Relaxed point defects in Cu2HgSiTe2S2 (C2)

Each is one defect in a periodic cell, named by the atoms that it adds and removes. Nearby atoms may have rearranged, and its site needn't be the most stable one. Unless it was free, the lattice is the bulk crystal's, which may come from another functional.

One interstitial Ni atom (Cu12Hg6NiS12Si6Te12, charge +1, atomic moments summing to 1 μB), loosely relaxed in HSE06:
49
Lattice="3.6 -8.7241 5.2199 3.6 8.7241 5.2199 -5.1102 0 10.4183" pbc="T T T"
S 0.435 1.306 2.099
Cu 1.276 -2.969 3.638
Cu 1.31 2.869 3.614
Te -0.475 -1.252 4.485
Hg 3.595 -5.328 5.226
Hg 3.586 0.026 5.245
Hg 3.567 5.765 5.23
Te 1.476 1.669 5.945
Te 1.367 -4.101 6.02
Cu -0.252 -0.075 6.799
S 4.064 -1.578 7.289
S -2.051 1.333 7.261
S 4.076 4.252 7.308
Si 2.31 3.14 7.814
Si 2.253 -8.542 7.854
Si 2.292 -2.644 7.857
S 0.532 -1.546 8.393
S 0.546 4.227 8.359
Cu -1.148 -3.076 8.825
Cu 4.893 -0.08 8.85
Cu -1.23 2.787 8.832
Te 3.131 -4.166 9.676
Te -3.024 -1.292 9.66
Te 3.163 1.677 9.676
Hg 1.037 -5.812 10.427
Hg 1.046 0.067 10.436
Hg 1.025 5.808 10.414
Te -1.069 -4.141 11.19
Te 5.076 -1.277 11.175
Te -1.085 1.671 11.193
Cu 3.324 -3.003 12.014
Cu -2.775 -0.124 12.046
Cu 3.283 2.786 12.039
S 1.543 -1.543 12.459
S 1.508 4.231 12.496
Si -0.208 -8.496 12.983
Si -0.214 -2.627 13.014
Si -0.245 3.137 13.064
S -2.001 -1.593 13.611
S 4.122 1.318 13.597
S -2.009 4.25 13.565
Cu 2.315 -0.081 14.063
Te 0.72 -4.078 14.845
Te 0.595 1.668 14.937
Ni -0.967 -7.92 15.585
Te 2.531 -1.268 16.376
Cu 0.769 -2.966 17.246
Cu 0.76 2.885 17.254
S 1.622 1.301 18.786

One interstitial Ni atom (Cu12Hg6NiS12Si6Te12), loosely relaxed in HSE06:
49
Lattice="3.6 -8.7241 5.2199 3.6 8.7241 5.2199 -5.1102 0 10.4183" pbc="T T T"
S 0.488 1.365 2.033
Cu 1.302 -2.974 3.617
Cu 1.272 2.865 3.608
Te -0.391 -1.165 4.437
Hg 3.565 5.772 5.169
Te 1.521 1.681 5.934
Te 1.493 -4.139 5.953
Cu -0.266 0.011 6.79
S 4.094 -1.55 7.276
S -2.091 1.379 7.261
S 4.09 4.244 7.282
Si 2.321 -8.45 7.79
Si 2.336 -2.653 7.805
Si 2.344 3.118 7.823
S 0.59 -1.516 8.311
S 0.59 4.177 8.449
Cu -1.217 -2.805 8.871
Cu 4.921 -0.072 8.865
Cu -1.244 2.833 8.896
Te -3.082 -1.221 9.643
Te 3.14 -4.123 9.694
Te 3.164 1.644 9.692
Hg 1.035 -5.797 10.396
Hg 1.064 -0.054 10.433
Hg 1.083 6.105 10.54
Ni 0.557 3.628 10.856
Te -1.053 -4.121 11.135
Te -1.102 1.55 11.114
Te 5.088 -1.27 11.195
Cu -2.945 -0.164 12.009
Cu 3.297 2.861 11.978
Cu 3.359 -3.02 12.108
S 1.555 -1.594 12.5
S 1.618 4.289 12.628
Si -0.243 3.198 12.92
Si -0.273 -8.413 13.022
Si -0.23 -2.674 13.022
S 4.152 1.357 13.546
S -2.031 4.242 13.516
S -1.997 -1.58 13.56
Cu 2.327 -0.018 14.008
Te 0.556 1.697 14.81
Te 0.616 -4.128 14.894
Hg -1.506 -5.756 15.603
Hg -1.479 0.026 15.612
Te 2.46 -1.128 16.387
Cu 0.786 -2.941 17.226
Cu 0.78 2.853 17.153
S 1.563 1.4 18.786

One interstitial Ni atom (Cu12Hg6NiS12Si6Te12, charge +2, atomic moments summing to 1.8 μB), loosely relaxed in HSE06:
49
Lattice="3.6 -8.7241 5.2199 3.6 8.7241 5.2199 -5.1102 0 10.4183" pbc="T T T"
S 0.42 1.289 2.129
Cu 1.333 2.857 3.607
Cu 1.324 -2.966 3.659
Te -0.445 -1.303 4.55
Ni 3.601 -8.124 5.222
Te 1.485 1.658 5.938
Te 1.335 -4.112 6.054
Cu -0.232 -0.072 6.834
S -2.035 1.329 7.22
S 4.065 -1.586 7.275
S 4.105 4.25 7.332
Si 2.333 3.126 7.804
Si 2.284 -2.632 7.873
Si 2.272 -8.54 7.975
S 0.58 4.243 8.328
S 0.514 -1.544 8.429
Cu 4.856 -0.024 8.765
Cu -1.189 2.781 8.786
Cu -1.226 -3.023 8.888
Te 3.173 -4.149 9.672
Te -3.129 -1.175 9.718
Te 3.181 1.695 9.699
Hg 1.047 -5.748 10.423
Hg 1.044 0.079 10.424
Hg 1.051 5.742 10.425
Te -1.083 -4.157 11.194
Te 5.225 -1.178 11.152
Te -1.093 1.691 11.168
Cu 3.313 -3.02 11.981
Cu -2.771 -0.029 12.112
Cu 3.277 2.773 12.086
S 1.58 -1.534 12.435
S 1.517 4.246 12.532
Si -0.169 -8.539 12.891
Si -0.185 -2.629 12.984
Si -0.235 3.128 13.056
S -2.009 4.245 13.536
S -1.971 -1.594 13.59
S 4.129 1.32 13.646
Cu 2.321 -0.073 14.044
Te 0.766 -4.092 14.813
Te 0.61 1.668 14.929
Hg -1.517 -5.204 15.611
Hg -1.506 0.026 15.633
Hg -1.502 5.637 15.639
Te 2.543 -1.313 16.323
Cu 0.763 -2.967 17.218
Cu 0.754 2.854 17.264
S 1.675 1.284 18.734

One interstitial Ni atom (Cu12Hg6NiS12Si6Te12, charge +4), loosely relaxed in HSE06:
49
Lattice="3.6 -8.7241 5.2199 3.6 8.7241 5.2199 -5.1102 0 10.4183" pbc="T T T"
S 0.6 1.311 2.188
Cu 1.269 -2.948 3.613
Cu 1.245 2.844 3.812
Te -0.458 -1.219 4.461
Hg 3.574 0.056 5.196
Hg 3.653 6.023 5.632
Te 1.44 -4.161 5.936
Te 1.437 1.615 6.014
Cu -0.369 -0.112 6.805
S 4.076 -1.544 7.248
S -2.107 1.321 7.294
S 4.089 4.182 7.334
Si 2.309 -8.443 7.828
Si 2.339 -2.689 7.773
Si 2.252 3.164 7.837
S 0.524 -1.638 8.281
S 0.528 4.321 8.358
Cu 4.8 -0.017 8.812
Cu -1.21 2.844 8.759
Cu -1.253 -2.995 8.873
Te 3.174 -4.063 9.711
Te -3.01 -1.278 9.682
Te 3.038 1.694 9.741
Hg 1.233 -0.288 10.306
Hg 1.03 5.872 10.442
Hg 1.065 -5.701 10.478
Te -1.023 1.733 11.128
Te -1.109 -4.155 11.191
Te 5.025 -1.148 11.163
Ni -3.117 2.98 11.901
Cu 3.282 -2.896 12.048
Cu -2.76 -0.081 11.971
Cu 3.326 2.821 12.065
S 1.486 -1.521 12.538
S 1.586 4.3 12.482
Si -0.273 -8.514 13.037
Si -0.301 -2.639 13.025
Si -0.123 3.145 13.003
S -2.02 4.153 13.361
S -2.04 -1.552 13.591
S 4.193 1.417 13.635
Cu 2.404 0.023 13.996
Te 0.661 -4.114 14.864
Te 0.6 1.671 14.889
Hg -1.647 -5.703 15.382
Te 2.502 -1.214 16.332
Cu 0.744 -2.947 17.182
Cu 0.78 2.784 17.203
S 1.537 1.303 18.783
